Relaxed crystal structures

Zn3RuO5 (P63/mmc), relaxed in r2SCAN:
{"group": "P6_3/mmc", "cell": {"a": 3.26, "c": 22.382}, "sites": [["Zn", "2c", "1/3", "2/3", 0.25], ["Zn", "4f", "-1/3", "1/3", 0.1396], ["Ru", "2a", 0, 0, 0], ["O", "2d", "-1/3", "1/3", 0.25], ["O", "4f", "1/3", "2/3", -0.0368], ["O", "4f", "1/3", "2/3", 0.147]]}

Zn3RuO5 (Pmma), relaxed in r2SCAN:
{"group": "Pmma", "cell": {"a": 13.473, "b": 3.151, "c": 4.763}, "sites": [["Ru", "2a", 0, 0, 0], ["O", "4i", 0.1336, 0, 0.1974], ["O", "4j", 0.0381, 0.5, 0.7673], ["Zn", "4j", 0.1295, 0.5, 0.4519], ["Zn", "2e", 0.25, 0, 0.9357], ["O", "2f", 0.25, 0.5, 0.6901]]}

Zn3RuO5 (Pmn21), relaxed in r2SCAN:
{"group": "Pmn2_1", "cell": {"a": 3.158, "b": 56.232, "c": 4.589}, "sites": [["Ru", "2a", 0.5, 0.0195, 0.5107], ["Ru", "2a", 0, 0.0585, 0.0102], ["Ru", "2a", 0.5, 0.0976, 0.5137], ["Ru", "2a", 0, 0.1366, 0], ["O", "2a", 0, 0.004, 0.3196], ["O", "2a", 0, 0.0349, 0.7022], ["O", "2a", 0.5, 0.0431, 0.2026], ["O", "2a", 0.5, 0.0736, 0.8156], ["O", "2a", 0, 0.0826, 0.3158], ["O", "2a", 0, 0.1117, 0.7183], ["O", "2a", 0.5, 0.1233, 0.2205], ["O", "2a", 0.5, 0.1496, 0.7967], ["O", "2a", 0, 0.1685, 0.2284], ["Zn", "2a", 0.5, 0.1709, 0.4741], ["Zn", "2a", 0, 0.1977, -0.0272], ["O", "2a", 0.5, 0.1997, 0.7204], ["Zn", "2a", 0.5, 0.2279, 0.4709], ["O", "2a", 0, 0.2268, 0.2159], ["Zn", "2a", 0, 0.2557, -0.0272], ["O", "2a", 0.5, 0.2563, 0.7178], ["Zn", "2a", 0.5, 0.2849, 0.4716], ["O", "2a", 0, 0.2846, 0.2164], ["Zn", "2a", 0, 0.3133, -0.0279], ["O", "2a", 0.5, 0.3135, 0.7169], ["Zn", "2a", 0.5, 0.3422, 0.4716], ["O", "2a", 0, 0.3421, 0.2165], ["Zn", "2a", 0, 0.3708, -0.0283], ["O", "2a", 0.5, 0.3709, 0.7165], ["Zn", "2a", 0.5, 0.3996, 0.4715], ["O", "2a", 0, 0.3995, 0.2164], ["Zn", "2a", 0, 0.4282, -0.0285], ["O", "2a", 0.5, 0.4283, 0.7164], ["Zn", "2a", 0.5, 0.4569, 0.4715], ["O", "2a", 0, 0.4569, 0.2163], ["Zn", "2a", 0, 0.4856, -0.0286], ["O", "2a", 0.5, 0.4857, 0.7163]]}

Zn3RuO5 (Pmm2), relaxed in r2SCAN:
{"group": "Pmm2", "cell": {"a": 3.145, "b": 6.377, "c": 40.717}, "sites": [["Ru", "1a", 0, 0, 0], ["Ru", "1d", 0.5, 0.5, 0.0013], ["Ru", "1b", 0, 0.5, 0.0792], ["Ru", "1c", 0.5, 0, 0.0777], ["Ru", "1a", 0, 0, 0.1554], ["Ru", "1d", 0.5, 0.5, 0.157], ["Ru", "1b", 0, 0.5, 0.2349], ["Ru", "1c", 0.5, 0, 0.2332], ["O", "2g", 0, 0.3042, 0.0011], ["O", "1c", 0.5, 0, 0.0298], ["O", "1c", 0.5, 0, 0.9654], ["O", "1d", 0.5, 0.5, 0.9549], ["O", "2g", 0, 0.1946, 0.0781], ["O", "1d", 0.5, 0.5, 0.0489], ["O", "1d", 0.5, 0.5, 0.1094], ["O", "2g", 0, 0.3053, 0.1565], ["O", "1c", 0.5, 0, 0.1252], ["O", "1c", 0.5, 0, 0.1856], ["O", "2g", 0, 0.1968, 0.2337], ["O", "1d", 0.5, 0.5, 0.2049], ["O", "1d", 0.5, 0.5, 0.2688], ["O", "1c", 0.5, 0, 0.2795], ["Zn", "2h", 0.5, 0.2642, 0.3011], ["O", "2g", 0, 0.2596, 0.3301], ["Zn", "1a", 0, 0, 0.3566], ["Zn", "1b", 0, 0.5, 0.36], ["O", "1c", 0.5, 0, 0.3861], ["O", "1d", 0.5, 0.5, 0.3885], ["Zn", "2h", 0.5, 0.2453, 0.4155], ["O", "2g", 0, 0.2479, 0.4446], ["Zn", "1a", 0, 0, 0.4732], ["Zn", "1b", 0, 0.5, 0.4724], ["O", "1c", 0.5, 0, 0.5021], ["O", "1d", 0.5, 0.5, 0.5016], ["Zn", "2h", 0.5, 0.2511, 0.5301], ["O", "2g", 0, 0.2506, 0.5591], ["Zn", "1a", 0, 0, 0.5873], ["Zn", "1b", 0, 0.5, 0.5875], ["O", "1c", 0.5, 0, 0.6163], ["O", "1d", 0.5, 0.5, 0.6165], ["Zn", "2h", 0.5, 0.2495, 0.6447], ["O", "2g", 0, 0.2494, 0.6737], ["Zn", "1a", 0, 0, 0.7021], ["Zn", "1b", 0, 0.5, 0.7018], ["O", "1c", 0.5, 0, 0.7312], ["O", "1d", 0.5, 0.5, 0.7308], ["Zn", "2h", 0.5, 0.2511, 0.7592], ["O", "2g", 0, 0.2521, 0.7883], ["Zn", "1a", 0, 0, 0.816], ["Zn", "1b", 0, 0.5, 0.8171], ["O", "1c", 0.5, 0, 0.8448], ["O", "1d", 0.5, 0.5, 0.8463], ["Zn", "2h", 0.5, 0.2455, 0.8738], ["O", "2g", 0, 0.2404, 0.9028], ["Zn", "1a", 0, 0, 0.9327], ["Zn", "1b", 0, 0.5, 0.9291]]}

Zn3RuO5 (Pnma), relaxed in r2SCAN:
{"group": "Pnma", "cell": {"a": 28.079, "b": 3.151, "c": 4.732}, "sites": [["Ru", "4c", 0.0451, 0.25, 0.9478], ["O", "4c", 0.0209, 0.75, 0.1826], ["O", "4c", 0.065, 0.75, 0.7279], ["O", "4c", 0.1083, 0.25, 0.1612], ["Zn", "4c", 0.1082, 0.75, 0.4131], ["Zn", "4c", 0.1646, 0.25, 0.9003], ["O", "4c", 0.1666, 0.75, 0.6515], ["O", "4c", 0.221, 0.25, 0.1496], ["Zn", "4c", 0.2225, 0.75, 0.4006]]}

Zn3PtO5 (Pmn21), no spin, relaxed in r2SCAN:
{"group": "Pmn2_1", "cell": {"a": 3.175, "b": 56.03, "c": 4.612}, "sites": [["Pt", "2a", 0.5, 0.0198, 0.519], ["Pt", "2a", 0, 0.0592, 0.0187], ["Pt", "2a", 0.5, 0.0987, 0.5201], ["Pt", "2a", 0, 0.1378, 0.0107], ["O", "2a", 0, 0.0087, 0.2839], ["O", "2a", 0, 0.0308, 0.7544], ["O", "2a", 0.5, 0.0482, 0.2542], ["O", "2a", 0.5, 0.07, 0.7815], ["O", "2a", 0, 0.0879, 0.2826], ["O", "2a", 0, 0.1088, 0.7617], ["O", "2a", 0.5, 0.128, 0.2596], ["O", "2a", 0.5, 0.1494, 0.7912], ["O", "2a", 0, 0.1698, 0.2271], ["Zn", "2a", 0.5, 0.1709, 0.4718], ["Zn", "2a", 0, 0.1985, -0.0377], ["O", "2a", 0.5, 0.2001, 0.7127], ["Zn", "2a", 0.5, 0.2283, 0.4613], ["O", "2a", 0, 0.2274, 0.2088], ["Zn", "2a", 0, 0.2562, -0.0373], ["O", "2a", 0.5, 0.2567, 0.7103], ["Zn", "2a", 0.5, 0.2853, 0.4619], ["O", "2a", 0, 0.285, 0.2092], ["Zn", "2a", 0, 0.3137, -0.0377], ["O", "2a", 0.5, 0.3139, 0.7098], ["Zn", "2a", 0.5, 0.3425, 0.4621], ["O", "2a", 0, 0.3424, 0.2095], ["Zn", "2a", 0, 0.3711, -0.0378], ["O", "2a", 0.5, 0.3711, 0.7097], ["Zn", "2a", 0.5, 0.3997, 0.4621], ["O", "2a", 0, 0.3997, 0.2096], ["Zn", "2a", 0, 0.4284, -0.0378], ["O", "2a", 0.5, 0.4284, 0.7097], ["Zn", "2a", 0.5, 0.457, 0.4622], ["O", "2a", 0, 0.457, 0.2097], ["Zn", "2a", 0, 0.4857, -0.0378], ["O", "2a", 0.5, 0.4857, 0.7097]]}

Zn3PtO5 (Pmma), no spin, relaxed in r2SCAN:
{"group": "Pmma", "cell": {"a": 13.222, "b": 3.165, "c": 4.868}, "sites": [["Pt", "2a", 0, 0, 0], ["O", "4i", 0.1363, 0, 0.1936], ["O", "4j", 0.0296, 0.5, 0.7562], ["Zn", "4j", 0.1277, 0.5, 0.445], ["Zn", "2e", 0.25, 0, 0.9238], ["O", "2f", 0.25, 0.5, 0.6818]]}

Zn3RuO5 (Pmma), relaxed in r2SCAN+U:
{"group": "Pmma", "cell": {"a": 13.413, "b": 3.152, "c": 4.792}, "sites": [["Ru", "2a", 0, 0, 0], ["O", "4i", 0.1339, 0, 0.1936], ["O", "4j", 0.0375, 0.5, 0.7641], ["Zn", "4j", 0.1286, 0.5, 0.4489], ["Zn", "2e", 0.25, 0, 0.9296], ["O", "2f", 0.25, 0.5, 0.6851]]}

Zn3RuO5 (Pmn21), relaxed in r2SCAN:
{"group": "Pmn2_1", "cell": {"a": 3.157, "b": 27.997, "c": 4.609}, "sites": [["Zn", "2a", 0, 0.029, 0.0022], ["Zn", "2a", 0, 0.1444, 0.0018], ["Zn", "2a", 0, 0.2605, 0.002], ["Zn", "2a", 0, 0.6856, 0], ["Zn", "2a", 0, 0.7999, 0.0037], ["Zn", "2a", 0, 0.9141, 0.0027], ["Ru", "2a", 0, 0.3829, 0.974], ["Ru", "2a", 0, 0.539, 0.9609], ["O", "2a", 0, 0.0866, 0.7573], ["O", "2a", 0, 0.2023, 0.7581], ["O", "2a", 0, 0.3189, 0.7455], ["O", "2a", 0, 0.4329, 0.2548], ["O", "2a", 0, 0.4898, 0.6638], ["O", "2a", 0, 0.5909, 0.252], ["O", "2a", 0, 0.6432, 0.6766], ["O", "2a", 0, 0.7434, 0.7538], ["O", "2a", 0, 0.8568, 0.7562], ["O", "2a", 0, 0.9715, 0.7568]]}
